Relaxed structures from a DFT study of these cases:
- an O vacancy with added F near the interface of SiO2 on the polar faces of GaN
- an O vacancy near the interface of SiO2 on the polar faces of GaN

They can include metastable forms and reference structures, such as a clean host or a free molecule. Learned potentials proposed many of the starting structures, and made any amorphous part.

A periodic cell (FGa79H6N75O73Si33, charge +1), relaxed in r2SCAN:
267
Lattice="11.4786 0 0 -0.4415 11.4701 0 0.483 -0.349 25.1699" pbc="T T T"
N 2.271 8.84 0.449
N 8.419 7.253 0.496
N 9.378 4.215 0.697
N 6.241 4.922 0.749
N 3.225 5.742 0.709
N 0.104 6.483 0.712
N 5.376 8.038 0.696
N 4.558 11.124 0.731
N 1.862 0.431 0.84
N 0.996 3.468 0.834
N 10.655 9.566 0.827
N 7.676 10.395 0.828
N 10.31 1.203 0.868
N 7.183 1.955 0.894
N 4.075 2.697 0.852
Ga 10.223 7.737 1.237
Ga 4.038 9.361 1.246
Ga 8.009 5.468 1.259
Ga 1.866 7.061 1.264
Ga 7.159 8.585 1.317
Ga 0.987 10.074 1.32
Ga 6.718 0.146 1.389
Ga 3.671 0.877 1.357
Ga 8.97 2.45 1.405
Ga 2.759 3.991 1.389
Ga 11.119 4.744 1.365
Ga 4.984 6.237 1.373
Ga 0.562 1.693 1.466
Ga 5.837 3.2 1.465
Ga 9.417 10.913 1.458
N 10.229 7.777 3.238
N 4.062 9.318 3.25
N 3.645 0.909 3.344
N 2.756 3.979 3.336
N 11.134 4.727 3.321
N 8.043 5.508 3.253
N 4.969 6.269 3.317
N 1.879 7.047 3.252
N 7.166 8.553 3.277
N 0.995 10.068 3.289
N 6.732 0.138 3.359
N 0.563 1.681 3.401
N 8.935 2.449 3.369
N 5.836 3.201 3.396
N 9.391 10.857 3.394
Ga 3.198 5.769 3.937
Ga 0.1 6.528 3.9
Ga 8.485 7.272 3.931
Ga 5.394 8.06 3.932
Ga 2.322 8.815 3.94
Ga 10.712 9.545 3.935
Ga 1.885 0.379 3.964
Ga 10.268 1.178 4.007
Ga 7.169 1.918 3.989
Ga 4.064 2.687 3.997
Ga 0.991 3.473 3.979
Ga 9.36 4.246 3.953
Ga 6.295 4.999 3.963
Ga 7.614 10.33 3.969
Ga 4.519 11.09 3.953
N 1.873 0.382 5.923
N 7.153 1.925 5.935
N 0.984 3.464 5.919
N 9.354 4.248 5.909
N 6.286 5.003 5.919
N 3.21 5.762 5.892
N 0.108 6.526 5.878
N 8.484 7.281 5.9
N 5.408 8.052 5.906
N 2.328 8.829 5.905
N 10.723 9.56 5.896
N 7.616 10.327 5.929
N 4.524 11.094 5.926
N 10.267 1.167 5.96
N 4.06 2.699 5.952
Ga 8.918 2.456 6.533
Ga 11.131 4.734 6.525
Ga 1.888 7.039 6.506
Ga 10.249 7.795 6.536
Ga 9.393 10.825 6.546
Ga 6.734 0.137 6.564
Ga 3.631 0.897 6.557
Ga 0.574 1.676 6.564
Ga 5.839 3.221 6.558
Ga 2.733 3.996 6.56
Ga 8.034 5.512 6.588
Ga 4.965 6.273 6.572
Ga 7.168 8.552 6.577
Ga 4.092 9.316 6.577
Ga 0.991 10.084 6.578
N 1.918 7.038 8.438
N 6.749 0.135 8.526
N 3.627 0.897 8.512
N 0.591 1.665 8.523
N 8.905 2.449 8.463
N 5.829 3.224 8.507
N 2.703 4.005 8.504
N 11.128 4.71 8.474
N 4.975 6.266 8.542
N 10.247 7.794 8.493
N 7.182 8.552 8.543
N 9.42 10.806 8.498
N 8.016 5.505 8.556
N 4.114 9.311 8.555
N 1 10.087 8.558
Ga 10.254 1.168 9.022
Ga 0.145 6.515 9.001
Ga 7.15 1.942 9.141
Ga 4.037 2.72 9.076
Ga 9.358 4.213 9.131
Ga 2.322 8.792 9.15
Ga 4.532 11.127 9.137
Ga 1.893 0.392 9.239
Ga 0.962 3.451 9.196
Ga 3.201 5.764 9.187
Ga 8.498 7.278 9.207
Ga 5.446 8.021 9.22
Ga 10.732 9.539 9.217
Ga 7.66 10.337 9.176
Ga 6.251 4.976 9.251
N 10.218 1.18 10.897
N 0.218 6.519 10.867
N 3.975 2.756 10.961
N 7.113 1.951 11.089
N 9.347 4.201 11.068
N 3.22 5.756 11.114
N 2.362 8.792 11.101
N 7.728 10.361 11.124
N 4.523 11.147 11.121
N 0.888 3.424 11.219
N 8.498 7.263 11.184
N 5.472 8.043 11.243
N 1.917 0.402 11.294
N 6.206 4.948 11.263
N 10.779 9.481 11.258
Ga 4.117 9.338 11.504
Ga 11.094 4.84 11.613
Ga 6.788 0.156 11.719
Ga 0.416 1.564 11.727
Ga 8.909 2.413 11.678
Ga 10.337 7.59 11.687
Ga 9.523 10.906 11.693
Ga 3.736 1.044 11.762
Ga 5.707 3.113 11.75
Ga 2.705 3.991 11.811
Ga 8.007 5.445 11.784
Ga 1.882 6.999 11.786
Ga 7.259 8.614 11.905
Ga 1.082 10.033 11.936
Ga 4.907 6.261 11.986
O 10.628 6.047 13.054
O 10.965 0.338 13.187
O 4.875 2.039 13.221
H 2.715 3.937 13.338
H 1.679 6.901 13.3
O 8.936 1.989 13.438
O 6.644 -0.172 13.458
O 8.193 5.282 13.567
O 7.397 8.931 13.695
O 1.466 9.756 13.675
O 4.8 6.331 13.809
Si 9.826 0.932 14.266
Si 9.613 5.572 14.255
Si 7.076 10.352 14.424
O 8.509 11.113 14.741
Si 4.966 2.42 14.833
O 6.072 3.627 14.875
O 3.168 8.056 14.878
Si 2.399 9.48 14.95
O 3.565 10.623 14.947
O 10.174 4.245 14.958
Si 3.94 6.657 15.145
O 9.634 6.828 15.272
O 3.52 2.912 15.357
O 2.827 5.475 15.382
O 10.589 1.681 15.474
O 0.998 3.493 15.728
O 6.11 10.24 15.735
O 5.431 1.187 15.756
Si 10.906 3.204 15.955
Si 2.508 4.007 15.993
O 7.379 5.855 16.024
Si 4.734 11.067 15.991
Si 6.789 4.325 16.161
O 1.576 9.546 16.323
Si 8.532 6.954 16.44
O 4.797 6.804 16.552
O 7.92 3.315 16.704
O 8.214 8.535 16.651
O 10.547 9.849 16.856
O 5.628 4.455 17.291
O 10.357 3.356 17.484
Si 0.534 9.581 17.531
Si 9.062 9.653 17.486
O 4.189 10.782 17.491
O 2.647 4.067 17.583
O 8.17 10.991 17.662
Si 5.29 5.942 17.865
O 9.135 6.481 17.864
Si 8.823 3.215 18.058
O 0.578 8.161 18.334
O 0.942 10.803 18.539
O 6.625 6.441 18.686
O 8.567 1.825 18.816
O 4.09 5.816 18.934
Si 4.881 -0.188 19.014
Si 8.027 0.315 18.969
Si 2.791 4.842 18.979
O 9.408 9.208 19.012
O 6.438 0.206 19.074
O 8.379 4.38 19.101
Si 8.159 5.987 19.069
O 4.05 1.181 19.287
O 1.496 5.776 19.26
Si 1.028 7.283 19.627
O 2.996 3.653 20.049
Si 1.201 -0.121 20.065
O 4.005 10.095 20.065
O 1.718 1.394 20.328
Si 3.201 2.081 20.347
O 2.312 8.022 20.282
O 8.147 11.083 20.327
Si 9.45 10.136 20.352
O 10.685 11.177 20.45
O 8.623 6.657 20.457
O 11.256 7.136 20.667
F 6.459 2.545 20.959
Si 2.841 9.385 20.968
O 1.612 10.424 21.072
Si 9.795 7.399 21.3
O 9.531 8.991 21.476
O 4.061 2.061 21.74
O 5.853 0.241 22.134
Si 5.64 1.852 22.128
O 3.203 9.016 22.517
O 9.656 6.82 22.836
O 1.169 7.529 23.435
O 6.252 2.389 23.529
O 4.963 4.511 23.473
O 11.096 4.566 23.497
O 5.577 9.099 23.525
O 9.801 2.254 23.627
O 8.431 4.548 23.649
O 2.357 4.954 23.578
O 6.918 6.634 23.635
O 1.238 1.112 23.714
O 9.734 10.766 23.747
O 4.244 6.928 23.783
Si 2.232 8.654 23.787
O 8.223 8.693 23.794
Ga 5.203 10.865 23.822
O 7.537 -0.216 23.931
O 3.897 0.232 23.86
Ga 0.797 5.833 23.921
Si 8.491 7.107 23.918
O 1.36 10.03 23.944
Si 9.815 3.798 24.039
Ga 6.67 4.181 23.964
Ga 10.922 0.913 24.052
Si 3.792 5.383 24.078
Si 5.675 7.647 24.087
Si 2.352 0.069 24.218
Si 8.3 10.235 24.212
H 7.632 1.562 25.037
H 4.636 2.334 24.998
H 1.492 3.068 24.979
H 11.128 9.333 24.979

A periodic cell (FGa79H6N75O73Si33, charge +1), relaxed in r2SCAN:
267
Lattice="11.4786 0 0 -0.4415 11.4701 0 0.483 -0.349 25.1699" pbc="T T T"
N 2.284 8.867 0.436
N 8.445 7.23 0.503
N 4.576 11.136 0.612
N 9.366 4.205 0.709
N 3.206 5.752 0.737
N 0.101 6.5 0.726
N 5.395 8.029 0.698
N 1.885 0.487 0.826
N 6.237 4.903 0.755
N 10.697 9.588 0.826
N 7.705 10.371 0.842
N 10.301 1.209 0.911
N 7.184 1.944 0.904
N 0.996 3.49 0.854
N 4.093 2.739 0.967
Ga 4.055 9.366 1.217
Ga 8.002 5.459 1.268
Ga 1.861 7.082 1.269
Ga 10.239 7.758 1.25
Ga 7.183 8.567 1.325
Ga 1.017 10.117 1.311
Ga 6.745 0.131 1.387
Ga 3.704 0.902 1.358
Ga 8.964 2.453 1.439
Ga 2.747 4.013 1.445
Ga 11.108 4.76 1.365
Ga 4.982 6.222 1.38
Ga 0.555 1.72 1.492
Ga 5.864 3.205 1.525
Ga 9.438 10.909 1.49
N 10.235 7.791 3.248
N 4.076 9.331 3.225
N 3.663 0.904 3.339
N 11.132 4.736 3.328
N 8.044 5.511 3.264
N 4.971 6.268 3.325
N 1.883 7.06 3.259
N 7.174 8.549 3.284
N 1.008 10.087 3.279
N 6.737 0.133 3.351
N 0.57 1.69 3.42
N 8.937 2.451 3.396
N 5.852 3.204 3.443
N 2.752 3.99 3.381
N 9.402 10.859 3.418
Ga 0.104 6.536 3.906
Ga 8.492 7.275 3.941
Ga 5.399 8.063 3.927
Ga 2.333 8.83 3.932
Ga 10.728 9.554 3.944
Ga 1.897 0.39 3.97
Ga 10.275 1.182 4.024
Ga 7.176 1.911 4.013
Ga 4.07 2.691 4.01
Ga 0.984 3.485 4.001
Ga 9.36 4.253 3.967
Ga 6.301 5.009 3.986
Ga 3.2 5.784 3.955
Ga 7.621 10.326 3.974
Ga 4.529 11.09 3.964
N 1.882 0.387 5.927
N 0.985 3.468 5.939
N 9.358 4.25 5.923
N 6.29 5.007 5.939
N 3.215 5.767 5.908
N 0.113 6.528 5.885
N 8.491 7.282 5.909
N 5.412 8.054 5.905
N 2.337 8.834 5.901
N 10.735 9.563 5.903
N 7.621 10.327 5.933
N 4.532 11.094 5.932
N 10.274 1.169 5.974
N 7.16 1.92 5.953
N 4.064 2.698 5.964
Ga 8.925 2.456 6.545
Ga 11.134 4.738 6.537
Ga 1.891 7.045 6.51
Ga 10.255 7.798 6.54
Ga 9.401 10.825 6.549
Ga 6.741 0.133 6.578
Ga 3.639 0.897 6.567
Ga 0.581 1.677 6.574
Ga 5.845 3.221 6.568
Ga 2.738 3.998 6.568
Ga 8.039 5.514 6.601
Ga 4.97 6.277 6.583
Ga 7.173 8.552 6.579
Ga 4.099 9.316 6.58
Ga 1.001 10.087 6.581
N 1.92 7.039 8.446
N 6.753 0.133 8.537
N 3.635 0.897 8.52
N 0.596 1.665 8.532
N 8.909 2.449 8.475
N 5.834 3.222 8.517
N 2.708 4.004 8.517
N 11.131 4.71 8.487
N 10.252 7.794 8.497
N 7.185 8.55 8.547
N 9.424 10.806 8.5
N 8.02 5.503 8.566
N 4.978 6.265 8.554
N 4.119 9.309 8.558
N 1.006 10.088 8.561
Ga 10.258 1.167 9.027
Ga 0.145 6.517 9.005
Ga 7.154 1.941 9.149
Ga 4.043 2.719 9.086
Ga 9.361 4.213 9.142
Ga 2.328 8.794 9.147
Ga 4.536 11.125 9.144
Ga 1.899 0.395 9.243
Ga 0.965 3.451 9.204
Ga 3.204 5.765 9.19
Ga 8.502 7.276 9.209
Ga 5.45 8.02 9.227
Ga 10.736 9.54 9.216
Ga 7.665 10.335 9.178
Ga 6.255 4.973 9.26
N 10.223 1.177 10.902
N 0.216 6.515 10.874
N 3.981 2.75 10.972
N 7.116 1.946 11.098
N 9.351 4.198 11.079
N 3.222 5.752 11.127
N 2.367 8.787 11.098
N 7.735 10.355 11.124
N 4.526 11.139 11.126
N 0.892 3.423 11.232
N 8.503 7.256 11.184
N 1.922 0.405 11.288
N 6.21 4.939 11.271
N 5.474 8.035 11.253
N 10.781 9.48 11.259
Ga 4.121 9.332 11.512
Ga 11.095 4.836 11.625
Ga 6.792 0.148 11.717
Ga 0.42 1.561 11.738
Ga 8.913 2.408 11.682
Ga 10.336 7.59 11.691
Ga 9.528 10.905 11.694
Ga 3.742 1.036 11.775
Ga 5.712 3.103 11.765
Ga 2.71 3.983 11.813
Ga 8.01 5.439 11.788
Ga 1.883 6.999 11.771
Ga 7.266 8.606 11.896
Ga 1.085 10.038 11.915
Ga 4.916 6.249 11.995
O 10.628 6.048 13.068
O 10.991 0.356 13.19
O 4.865 2 13.229
H 2.732 3.928 13.343
H 1.662 6.893 13.289
O 8.941 1.983 13.441
O 6.22 11.277 13.453
O 8.19 5.28 13.572
O 1.491 9.792 13.649
O 7.425 8.907 13.686
O 4.806 6.276 13.822
Si 9.839 0.93 14.265
Si 9.607 5.571 14.266
Si 7.107 10.331 14.406
O 8.541 11.09 14.712
Si 4.956 2.385 14.843
O 3.152 8.019 14.774
O 6.056 3.602 14.852
Si 2.415 9.457 14.912
O 10.16 4.242 14.966
O 3.598 10.576 14.961
Si 3.912 6.631 15.129
O 9.619 6.821 15.289
O 3.503 2.877 15.356
O 2.805 5.442 15.374
O 10.56 1.672 15.5
O 0.971 3.465 15.717
O 6.158 10.219 15.721
O 5.421 1.152 15.774
Si 10.877 3.198 15.971
Si 2.484 3.969 15.989
O 7.311 5.917 15.984
Si 4.774 11.019 15.998
Si 6.737 4.377 16.119
O 1.576 9.46 16.27
Si 8.488 6.979 16.427
O 4.709 6.845 16.56
O 8.226 8.572 16.638
O 7.882 3.404 16.698
O 10.552 9.904 16.8
O 5.543 4.502 17.205
O 10.306 3.358 17.495
Si 0.533 9.593 17.468
Si 9.084 9.691 17.461
O 4.295 10.648 17.495
O 2.595 4.019 17.578
O 8.194 11.03 17.652
Si 5.188 5.945 17.86
O 9.04 6.492 17.866
Si 8.763 3.258 18.058
O 0.499 8.203 18.307
O 1.02 10.807 18.431
O 6.521 6.428 18.69
O 8.443 1.869 18.8
O 3.973 5.803 18.913
Si 8.063 0.317 18.984
Si 2.649 4.851 18.954
O 9.453 9.253 18.985
O 8.324 4.406 19.127
O 1.351 5.806 19.073
Si 8.065 6.009 19.072
Si 4.535 10.995 19.062
O 6.495 0.046 19.181
F 4.575 2.891 19.151
O 4.003 0.724 19.498
Si 0.92 7.277 19.566
Si 1.377 -0.107 19.959
O 4.16 9.704 19.995
O 1.884 1.435 20.092
Si 3.413 2.221 20.104
O 2.632 3.748 20.135
O 2.195 7.942 20.297
Si 9.576 10.171 20.328
O 8.318 11.18 20.322
O 8.509 6.723 20.447
O 10.874 11.135 20.422
O 11.161 7.085 20.606
Si 2.9 9.251 20.928
O 1.823 10.456 20.962
Si 9.73 7.407 21.271
O 9.563 9.014 21.454
O 4.08 2.279 21.596
O 5.373 0.061 22.322
O 3.236 8.872 22.479
Si 4.844 1.518 22.758
O 9.63 6.779 22.793
O 5.698 8.974 23.43
O 4.897 4.435 23.547
O 11.045 4.61 23.547
O 1.074 7.673 23.529
O 6.062 2.245 23.572
O 9.757 2.242 23.633
O 8.358 4.441 23.64
O 2.308 5.053 23.584
O 1.106 1.211 23.73
O 6.959 6.571 23.659
O 7.767 -0.23 23.81
O 4.281 6.889 23.806
Si 2.263 8.71 23.778
O 8.297 8.654 23.81
O 1.652 10.224 23.843
Ga 5.579 10.716 23.793
O 9.898 10.669 23.83
O 3.69 1.07 23.887
Ga 0.744 5.916 23.923
Si 8.515 7.067 23.925
Si 9.781 3.783 24.05
Ga 6.606 4.027 23.968
Ga 10.845 0.909 24.099
Si 3.76 5.377 24.108
Si 5.722 7.566 24.094
Si 2.313 0.306 24.227
Si 8.43 10.184 24.236
H 7.64 1.563 25.047
H 1.492 3.094 25
H 11.121 9.355 24.978
H 4.643 2.413 25.12

A periodic cell (FGa79H6N75O73Si33, net moment 1 μB), relaxed in r2SCAN:
267
Lattice="11.4786 0 0 -0.4415 11.4701 0 0.483 -0.349 25.1699" pbc="T T T"
N 2.317 8.882 0.426
N 8.473 7.214 0.533
N 4.611 11.139 0.617
N 9.402 4.203 0.722
N 3.234 5.762 0.736
N 0.133 6.509 0.723
N 5.419 8.035 0.697
N 1.922 0.503 0.82
N 6.271 4.908 0.788
N 10.729 9.591 0.827
N 10.331 1.205 0.911
N 7.22 1.944 0.925
N 1.025 3.497 0.853
N 7.741 10.371 0.857
N 4.121 2.748 0.993
Ga 4.082 9.373 1.227
Ga 8.038 5.451 1.3
Ga 1.892 7.096 1.27
Ga 10.269 7.762 1.262
Ga 7.211 8.566 1.337
Ga 1.048 10.13 1.305
Ga 6.78 0.134 1.401
Ga 3.736 0.909 1.371
Ga 11.141 4.766 1.372
Ga 5.01 6.227 1.393
Ga 0.584 1.727 1.493
Ga 8.998 2.45 1.451
Ga 5.896 3.202 1.544
Ga 2.773 4.023 1.453
Ga 9.472 10.91 1.507
N 10.259 7.797 3.25
N 4.099 9.338 3.225
N 3.688 0.909 3.343
N 11.156 4.744 3.329
N 8.071 5.514 3.28
N 4.994 6.277 3.329
N 1.905 7.071 3.254
N 7.196 8.554 3.289
N 1.031 10.097 3.272
N 6.761 0.137 3.357
N 0.594 1.697 3.416
N 8.964 2.455 3.402
N 2.773 3.999 3.383
N 9.427 10.864 3.427
N 5.877 3.209 3.457
Ga 0.127 6.544 3.91
Ga 8.515 7.281 3.947
Ga 5.42 8.07 3.933
Ga 2.353 8.84 3.932
Ga 10.754 9.561 3.95
Ga 1.919 0.397 3.971
Ga 10.3 1.188 4.032
Ga 7.201 1.917 4.021
Ga 4.09 2.7 4.012
Ga 1.006 3.492 4.003
Ga 9.386 4.257 3.976
Ga 6.323 5.016 3.994
Ga 3.22 5.794 3.957
Ga 7.644 10.332 3.981
Ga 4.553 11.097 3.97
N 1.898 0.394 5.924
N 0.999 3.473 5.934
N 9.375 4.256 5.925
N 6.307 5.015 5.939
N 3.231 5.778 5.901
N 0.129 6.535 5.881
N 8.508 7.291 5.908
N 5.428 8.065 5.903
N 2.353 8.844 5.894
N 10.752 9.571 5.903
N 7.639 10.335 5.935
N 4.549 11.102 5.932
N 10.291 1.175 5.978
N 7.178 1.925 5.955
N 4.079 2.705 5.96
Ga 8.943 2.462 6.547
Ga 11.151 4.744 6.536
Ga 1.908 7.053 6.507
Ga 10.273 7.804 6.54
Ga 6.758 0.139 6.579
Ga 3.654 0.904 6.562
Ga 0.598 1.684 6.574
Ga 5.861 3.226 6.561
Ga 2.752 4.007 6.559
Ga 8.058 5.522 6.598
Ga 4.986 6.285 6.577
Ga 7.19 8.56 6.579
Ga 4.114 9.323 6.579
Ga 1.018 10.094 6.58
Ga 9.418 10.831 6.553
N 1.927 7.053 8.433
N 6.761 0.142 8.536
N 3.642 0.907 8.513
N 0.605 1.675 8.53
N 8.918 2.457 8.474
N 5.843 3.231 8.506
N 2.717 4.017 8.499
N 11.14 4.72 8.478
N 4.987 6.279 8.539
N 10.259 7.805 8.492
N 7.194 8.564 8.543
N 9.43 10.817 8.502
N 8.034 5.515 8.561
N 4.125 9.32 8.552
N 1.014 10.098 8.557
Ga 10.266 1.179 9.024
Ga 0.157 6.528 8.999
Ga 7.16 1.952 9.141
Ga 4.047 2.734 9.067
Ga 9.371 4.224 9.134
Ga 2.333 8.8 9.146
Ga 4.541 11.135 9.136
Ga 1.906 0.403 9.231
Ga 0.976 3.467 9.188
Ga 6.263 4.987 9.235
Ga 3.211 5.779 9.178
Ga 8.509 7.292 9.203
Ga 5.457 8.033 9.213
Ga 10.743 9.549 9.209
Ga 7.67 10.346 9.18
N 10.225 1.188 10.902
N 3.977 2.764 10.949
N 0.217 6.525 10.862
N 7.113 1.958 11.091
N 9.351 4.206 11.072
N 3.219 5.771 11.099
N 2.365 8.8 11.095
N 7.729 10.371 11.13
N 4.523 11.151 11.117
N 0.896 3.437 11.211
N 6.212 4.952 11.239
N 8.5 7.278 11.18
N 5.477 8.052 11.233
N 10.779 9.489 11.241
N 1.919 0.412 11.287
Ga 4.119 9.34 11.495
Ga 11.1 4.848 11.603
Ga 6.787 0.162 11.714
Ga 0.428 1.582 11.696
Ga 8.911 2.418 11.677
Ga 5.707 3.122 11.727
Ga 10.343 7.599 11.668
Ga 9.527 10.909 11.689
Ga 3.737 1.053 11.752
Ga 2.713 4.007 11.796
Ga 8.008 5.454 11.757
Ga 1.884 7 11.786
Ga 4.915 6.26 11.943
Ga 7.259 8.621 11.901
Ga 1.08 10.038 11.902
O 10.621 6.049 13.049
O 10.925 0.297 13.197
O 4.822 2.023 13.208
H 2.72 3.953 13.321
H 1.647 6.91 13.289
O 8.91 1.973 13.435
O 6.609 -0.15 13.456
O 8.163 5.322 13.546
O 1.426 9.777 13.65
O 7.355 8.946 13.698
O 4.838 6.279 13.769
Si 9.589 5.577 14.226
Si 9.798 0.914 14.26
Si 7.028 10.366 14.422
O 3.261 8.106 14.707
Si 4.916 2.428 14.804
O 6.056 3.604 14.81
O 8.458 11.122 14.774
O 10.107 4.225 14.916
Si 2.376 9.452 14.891
O 3.463 10.663 14.996
Si 3.962 6.686 15.063
O 2.817 5.541 15.339
O 9.624 6.814 15.272
O 3.493 2.964 15.352
O 10.582 1.675 15.455
O 0.959 3.544 15.646
O 6.042 10.255 15.725
O 5.37 1.209 15.755
Si 10.877 3.21 15.905
Si 2.463 4.074 15.934
O 7.357 5.827 15.987
Si 4.675 11.092 15.99
Si 6.738 4.312 16.105
O 1.521 9.3 16.241
Si 8.498 6.922 16.414
O 4.804 6.888 16.473
O 8.128 8.493 16.614
O 7.837 3.288 16.691
O 10.486 9.735 16.826
O 5.525 4.501 17.167
O 10.309 3.37 17.429
Si 0.475 9.366 17.442
O 2.525 4.163 17.527
Si 8.993 9.59 17.451
O 4.159 10.823 17.501
O 8.136 10.95 17.64
Si 5.248 5.989 17.772
O 9.088 6.455 17.847
Si 8.785 3.197 18.011
O 0.453 7.941 18.232
O 0.961 10.522 18.476
O 6.581 6.416 18.634
O 8.572 1.8 18.775
O 4.023 5.918 18.817
Si 8.019 0.3 18.94
Si 2.769 4.89 18.929
Si 4.88 -0.216 19.033
Si 8.103 5.946 19.035
O 9.289 9.107 18.977
O 6.426 0.236 19.093
O 8.334 4.343 19.067
O 3.979 1.103 19.417
O 1.482 5.746 19.392
F 5.61 3.098 19.519
Si 0.938 7.25 19.621
O 1.202 1.391 19.826
Si 1.16 -0.251 19.915
O 3.112 3.673 19.928
O 4.074 9.99 19.998
Si 4.246 2.554 20.111
O 2.131 8.157 20.219
Si 9.367 10.016 20.32
O 8.157 11.075 20.294
O 10.714 10.892 20.436
O 8.546 6.565 20.452
O 11.168 7.125 20.66
Si 2.852 9.428 20.918
O 1.785 10.658 20.99
Si 9.701 7.32 21.298
O 9.348 8.895 21.464
O 4.43 2.42 21.685
O 5.405 0.072 22.388
O 3.231 8.937 22.425
O 9.643 6.731 22.826
Si 4.983 1.532 22.882
O 5.73 8.958 23.404
O 1.129 7.679 23.514
O 9.791 2.245 23.636
O 4.946 4.446 23.574
O 11.093 4.603 23.561
O 2.349 5.056 23.57
O 1.122 1.216 23.728
O 6.173 2.227 23.744
O 8.401 4.458 23.67
O 6.975 6.556 23.675
O 7.823 -0.258 23.807
O 4.292 6.907 23.795
Si 2.304 8.732 23.764
O 1.702 10.251 23.843
O 9.941 10.646 23.825
Ga 5.638 10.69 23.813
O 3.697 1.162 23.877
Ga 0.788 5.92 23.932
O 8.333 8.621 23.864
Ga 6.649 4.035 24.026
Si 8.534 7.03 23.964
Ga 10.865 0.897 24.107
Si 9.822 3.784 24.068
Si 3.797 5.383 24.111
Si 5.743 7.563 24.097
Si 2.351 0.339 24.222
Si 8.477 10.16 24.255
H 1.519 3.102 24.999
H 11.144 9.362 24.981
H 7.649 1.579 25.069
H 4.682 2.432 25.149
